Relaxed structures: Fm-3m Rh(110) on Ia-3 Dy2O3(110)

8 cells of Rh(110) on 1 of Dy2O3(110), with [1-12] along [1-1-1]; the film is strained by −1.5% and −1.5% in the plane and +1.3% along its normal. The learned potential PET-MAD placed the film on the substrate, for up to three pairs of terminations. DFT then relaxed up to 6 Å on each side of the interface, with the rest of the substrate held and the rest of the film rigid, and the same atoms of each slab alone.

The interface (Dy40O60Rh72), relaxed in r2SCAN+rVV10:
172
Lattice="9.1537 0 0 -3.0512 8.6302 0 0 0 43.2" pbc="T T F"
O 0.855 4.252 6.721
O 3.824 2.335 6.782
Dy 4.31 0.214 6.908
O 6.643 5.915 6.939
O 2.444 6.97 6.979
Dy 1.538 2.22 7.088
Dy 4.603 6.518 7.117
O 2.265 0.017 7.33
O -0.663 1.954 7.291
Dy -1.241 4.162 7.265
Dy 1.72 5.336 8.432
O 5.243 0.812 8.732
O 4.033 5.219 8.71
Dy -1.712 7.254 8.746
O 5.244 7.819 8.67
Dy 4.401 2.991 8.822
O 2.08 3.1 9.007
O 6.592 3.377 8.967
O -0.466 5.39 8.967
Dy 7.465 1.255 9.072
O -0.734 8.53 10.383
O 2.052 6.427 10.458
Dy 4.372 6.618 10.502
O -0.462 2.306 10.647
Dy 4.572 0 10.734
Dy -1.512 4.323 10.722
O 6.577 6.33 10.786
O 4.048 2.21 10.95
O 6.841 0.073 11.045
Dy 1.731 2.022 10.95
Dy -1.329 7.412 12.347
O 6.577 3.229 12.423
O 4.048 5.572 12.433
O -0.475 5.248 12.511
Dy 7.825 1.357 12.588
Dy 1.722 5.672 12.588
O 2.054 3.459 12.664
O 0.852 7.831 12.742
O 0.852 0.805 12.753
Dy 4.38 3.375 12.829
O 3.904 8.624 14.136
Dy 7.432 4.454 14.215
O -2.324 6.708 14.225
O 3.779 1.839 14.368
Dy 1.526 2.158 14.456
O -0.727 2.476 14.545
Dy 4.577 6.473 14.456
O 2.324 6.237 14.687
Dy 1.722 8.491 14.697
O 5.25 4.321 14.776
Dy 7.825 0.94 16.084
O 0.997 0.856 16.248
O 2.199 3.51 16.16
O -0.852 5.114 16.17
Dy 4.38 2.958 16.325
Dy -1.722 7.273 16.325
O 0.475 7.698 16.401
O 5.628 1.086 16.49
O 5.106 7.374 16.479
Dy 1.329 5.533 16.565
O 5.375 4.233 17.873
O 8.157 2.112 17.962
Dy 1.329 2.297 17.952
O 2.577 6.612 18.105
Dy 4.577 0 18.193
Dy -1.526 4.315 18.193
O 3.526 2.018 18.282
Dy 4.774 6.334 18.434
O -2.054 6.518 18.424
O 0.727 4.397 18.513
Dy 4.779 3.091 19.822
O 1 1.237 19.886
O 0.475 7.551 19.91
O 5.627 0.92 19.992
Dy 7.82 1.342 20.039
Dy 1.73 5.678 20.064
O 5.1 7.762 20.144
O 6.958 3.517 20.203
O 3.901 5.109 20.222
Dy -1.732 7.686 20.29
O 0.878 4.323 21.629
Dy 4.39 0.121 21.719
O 3.793 2.368 21.687
O 6.821 6.183 21.847
Dy 1.536 2.164 21.9
Dy 4.553 6.432 21.977
O 2.32 6.782 22.016
O 8.448 1.914 22.109
Dy -1.331 4.185 22.163
O 2.199 0.014 22.268
Dy 1.696 5.257 23.56
O 5.248 7.773 23.627
O 5.297 0.804 23.656
O 6.582 3.311 23.716
O 3.98 5.106 23.654
Dy -1.736 7.323 23.731
Dy 4.365 2.928 23.788
O 2.044 3.052 23.844
O -0.494 5.508 23.798
Dy 7.447 1.163 23.907
Rh 5.234 0.998 25.818
Rh 0.729 1.066 25.848
Rh 6.78 3.257 25.805
Rh -0.782 5.375 25.834
Rh 3.793 5.362 25.763
Rh 5.273 7.552 25.781
Rh 2.191 3.183 25.868
Rh 0.707 7.548 25.854
Rh 7.561 1.069 27.065
Rh -0.076 3.207 27.138
Rh 4.508 3.204 27.097
Rh 1.483 5.371 27.084
Rh 6.059 5.387 27.119
Rh -1.586 7.531 27.071
Rh 2.996 7.507 27.115
Rh 2.974 1.045 27.153
Rh 5.281 1.048 28.413
Rh 2.225 3.21 28.449
Rh 6.8 3.211 28.407
Rh -0.815 5.375 28.433
Rh 3.761 5.367 28.393
Rh 5.277 7.538 28.398
Rh 0.688 1.045 28.486
Rh 0.7 7.519 28.48
Rh 2.993 1.054 29.848
Rh 7.556 1.058 29.832
Rh -0.07 3.216 29.843
Rh 4.517 3.212 29.829
Rh 1.473 5.362 29.834
Rh 6.041 5.371 29.828
Rh -1.592 7.522 29.834
Rh 3 7.522 29.832
Rh 0.7 1.052 31.179
Rh 5.277 1.052 31.179
Rh 2.226 3.21 31.179
Rh 6.803 3.21 31.179
Rh -0.825 5.367 31.179
Rh 3.752 5.367 31.179
Rh 0.7 7.525 31.179
Rh 5.277 7.525 31.179
Rh 2.988 1.052 32.484
Rh 7.565 1.052 32.484
Rh -0.063 3.209 32.484
Rh 4.514 3.209 32.484
Rh 1.463 5.367 32.484
Rh 6.04 5.367 32.484
Rh -1.588 7.525 32.484
Rh 2.988 7.525 32.484
Rh 0.702 1.052 33.864
Rh 5.278 1.052 33.864
Rh 2.227 3.21 33.864
Rh 6.804 3.21 33.864
Rh -0.824 5.368 33.864
Rh 3.753 5.368 33.864
Rh 0.702 7.525 33.864
Rh 5.278 7.525 33.864
Rh 2.99 1.05 35.235
Rh 7.566 1.05 35.235
Rh -0.062 3.208 35.235
Rh 4.515 3.208 35.235
Rh 1.464 5.365 35.235
Rh 6.041 5.365 35.235
Rh -1.587 7.523 35.235
Rh 2.99 7.523 35.235
Rh 0.703 1.049 36.466
Rh 5.28 1.049 36.466
Rh 2.228 3.207 36.466
Rh 6.805 3.207 36.466
Rh -0.823 5.364 36.466
Rh 3.754 5.364 36.466
Rh 0.703 7.522 36.466
Rh 5.28 7.522 36.466

The strained slab of Fm-3m Rh(110) alone (Rh72), relaxed in r2SCAN+rVV10:
72
Lattice="9.1537 0 0 -3.0512 8.6302 0 0 0 24" pbc="T T F"
Rh 0.696 1.046 6.699
Rh 5.273 1.046 6.699
Rh 2.222 3.204 6.699
Rh 6.799 3.204 6.699
Rh -0.829 5.362 6.699
Rh 3.748 5.362 6.699
Rh 0.696 7.519 6.699
Rh 5.273 7.519 6.699
Rh 2.984 1.046 7.94
Rh 7.561 1.046 7.94
Rh -0.067 3.204 7.94
Rh 4.51 3.204 7.94
Rh 1.458 5.362 7.94
Rh 6.035 5.362 7.94
Rh -1.593 7.519 7.94
Rh 2.984 7.519 7.94
Rh 0.696 1.047 9.303
Rh 5.273 1.047 9.303
Rh 2.221 3.205 9.303
Rh 6.798 3.205 9.303
Rh -0.83 5.362 9.303
Rh 3.747 5.362 9.303
Rh 0.696 7.52 9.303
Rh 5.273 7.52 9.303
Rh 2.984 1.047 10.685
Rh 7.561 1.047 10.685
Rh -0.067 3.204 10.685
Rh 4.51 3.204 10.685
Rh 1.459 5.362 10.685
Rh 6.035 5.362 10.685
Rh -1.593 7.519 10.685
Rh 2.984 7.519 10.685
Rh 0.696 1.047 12.012
Rh 5.273 1.047 12.012
Rh 2.221 3.204 12.012
Rh 6.798 3.204 12.012
Rh -0.83 5.362 12.012
Rh 3.747 5.362 12.012
Rh 0.696 7.519 12.012
Rh 5.273 7.519 12.012
Rh 2.984 1.046 13.317
Rh 7.561 1.046 13.317
Rh -0.067 3.204 13.317
Rh 4.51 3.204 13.317
Rh 1.458 5.361 13.317
Rh 6.035 5.361 13.317
Rh -1.593 7.519 13.317
Rh 2.984 7.519 13.317
Rh 0.697 1.047 14.697
Rh 5.274 1.047 14.697
Rh 2.223 3.204 14.697
Rh 6.8 3.204 14.697
Rh -0.829 5.362 14.697
Rh 3.748 5.362 14.697
Rh 0.697 7.52 14.697
Rh 5.274 7.52 14.697
Rh 2.985 1.045 16.068
Rh 7.562 1.045 16.068
Rh -0.066 3.202 16.068
Rh 4.511 3.202 16.068
Rh 1.459 5.36 16.068
Rh 6.036 5.36 16.068
Rh -1.592 7.517 16.068
Rh 2.985 7.517 16.068
Rh 0.698 1.044 17.298
Rh 5.275 1.044 17.298
Rh 2.224 3.201 17.298
Rh 6.801 3.201 17.298
Rh -0.827 5.359 17.298
Rh 3.749 5.359 17.298
Rh 0.698 7.516 17.298
Rh 5.275 7.516 17.298

The interface (Dy40O60Rh72), relaxed in r2SCAN+rVV10:
172
Lattice="9.1537 0 0 -3.0512 8.6302 0 0 0 43.2" pbc="T T F"
O 5.145 0.819 6.779
Dy 1.732 5.115 6.822
O 5.414 7.994 6.79
O 3.921 5.131 6.861
Dy 4.372 2.923 7.024
O -0.434 5.513 6.987
Dy -1.75 7.255 7.04
O 2.042 3.065 7.111
Dy 7.298 1.181 7.2
O 6.482 3.267 7.175
Dy 4.388 6.594 8.405
O -0.758 8.537 8.409
O 2.034 6.392 8.535
O -0.49 2.267 8.693
Dy -1.495 4.277 8.659
Dy 1.499 8.612 8.725
O 6.594 6.322 8.812
Dy 1.683 2.012 9.011
O 6.784 0.093 9.06
O 4.015 2.174 9.05
Dy -1.329 7.393 10.426
O 6.587 3.245 10.474
O 4.064 5.603 10.451
Dy 7.806 1.363 10.637
O -0.474 5.253 10.557
O 2.048 3.466 10.723
Dy 1.725 5.671 10.653
O 0.847 0.788 10.813
O 0.833 7.826 10.796
Dy 4.392 3.39 10.875
O 3.904 8.624 12.188
Dy 7.432 4.454 12.267
O -2.324 6.708 12.276
O 3.779 1.839 12.419
Dy 1.526 2.158 12.508
Dy 4.577 6.473 12.508
O -0.727 2.476 12.596
O 2.324 6.237 12.739
Dy 1.722 8.491 12.748
O 5.25 4.321 12.827
Dy 7.825 0.94 14.135
O 2.199 3.51 14.211
O -0.852 5.114 14.221
O 0.997 0.856 14.299
Dy 4.38 2.958 14.376
Dy -1.722 7.273 14.376
O 5.628 1.086 14.541
O 5.106 7.374 14.531
O 0.475 7.698 14.453
Dy 1.329 5.533 14.617
O 5.375 4.233 15.925
O 8.157 2.112 16.013
Dy 1.329 2.297 16.004
Dy 4.577 0 16.244
Dy -1.526 4.315 16.244
O 2.577 6.612 16.156
O 3.526 2.018 16.333
Dy 4.774 6.334 16.485
O -2.054 6.518 16.476
O 0.727 4.397 16.564
Dy 4.774 3.097 17.872
O 0.475 7.545 17.948
O 5.628 0.932 18.036
O 0.997 1.256 17.958
Dy 7.825 1.357 18.113
Dy 1.722 5.672 18.113
O 5.106 7.774 18.19
O 6.955 3.516 18.268
O 3.904 5.12 18.278
Dy -1.722 7.691 18.354
Dy 4.364 0.14 19.737
O 3.772 2.394 19.728
O 0.845 4.326 19.664
O 6.84 6.164 19.909
Dy 1.523 2.167 19.962
Dy 4.58 6.472 19.982
O 2.323 6.798 20.071
O 8.428 1.922 20.196
Dy -1.32 4.183 20.215
O 2.188 0.011 20.331
Dy 1.73 5.28 21.642
O 5.197 0.798 21.688
O 5.246 7.781 21.71
Dy 4.392 2.989 21.822
O 4.032 5.182 21.754
O 6.609 3.378 21.939
Dy -1.725 7.273 21.918
O 2.045 3.083 21.951
O -0.47 5.387 22.032
Dy 7.399 1.185 22.064
O 2.075 6.445 23.51
Dy 4.383 6.591 23.478
O -0.813 8.599 23.496
O -0.51 2.205 23.566
Dy -1.447 4.28 23.669
O 6.539 6.162 23.677
Dy 1.484 8.623 23.702
O 6.767 0.038 23.835
Dy 1.684 2.069 23.846
O 3.989 2.228 23.802
Rh 8.378 2.063 25.705
Rh 2.213 6.305 25.668
Rh 6.778 6.336 25.732
Rh -0.814 8.47 25.715
Rh 3.823 2.048 25.823
Rh 0.744 4.214 25.817
Rh 5.276 4.166 25.798
Rh 3.792 8.526 25.823
Rh 1.495 2.028 27.025
Rh 7.586 4.189 27.013
Rh -0.063 6.332 27.048
Rh 4.514 6.341 27.015
Rh 1.486 8.488 27.029
Rh 6.084 2.035 27.094
Rh 3.003 4.184 27.081
Rh 6.056 8.505 27.066
Rh 8.361 2.038 28.336
Rh 2.235 6.338 28.325
Rh 6.813 6.338 28.346
Rh -0.806 8.494 28.335
Rh 3.773 2.021 28.385
Rh 5.299 4.192 28.423
Rh 3.768 8.498 28.397
Rh 0.715 4.177 28.454
Rh 1.49 2.017 29.778
Rh 6.066 2.023 29.789
Rh 3.009 4.185 29.786
Rh 7.583 4.188 29.775
Rh 4.527 6.348 29.771
Rh -0.052 6.351 29.77
Rh 1.481 8.496 29.773
Rh 6.062 8.499 29.773
Rh 3.771 2.026 31.122
Rh 8.348 2.026 31.122
Rh 0.719 4.184 31.122
Rh 5.296 4.184 31.122
Rh 2.245 6.341 31.122
Rh 6.822 6.341 31.122
Rh -0.806 8.499 31.122
Rh 3.771 8.499 31.122
Rh 1.482 2.026 32.427
Rh 6.059 2.026 32.427
Rh 3.008 4.183 32.427
Rh 7.585 4.183 32.427
Rh -0.044 6.341 32.427
Rh 4.533 6.341 32.427
Rh 1.482 8.498 32.427
Rh 6.059 8.498 32.427
Rh 3.772 2.026 33.807
Rh 8.349 2.026 33.807
Rh 0.721 4.184 33.807
Rh 5.298 4.184 33.807
Rh 2.246 6.341 33.807
Rh 6.823 6.341 33.807
Rh -0.805 8.499 33.807
Rh 3.772 8.499 33.807
Rh 1.483 2.024 35.178
Rh 6.06 2.024 35.178
Rh 3.009 4.181 35.178
Rh 7.586 4.181 35.178
Rh -0.042 6.339 35.178
Rh 4.534 6.339 35.178
Rh 1.483 8.497 35.178
Rh 6.06 8.497 35.178
Rh 3.773 2.023 36.408
Rh 8.35 2.023 36.408
Rh 0.722 4.181 36.408
Rh 5.299 4.181 36.408
Rh 2.248 6.338 36.408
Rh 6.824 6.338 36.408
Rh -0.804 8.496 36.408
Rh 3.773 8.496 36.408
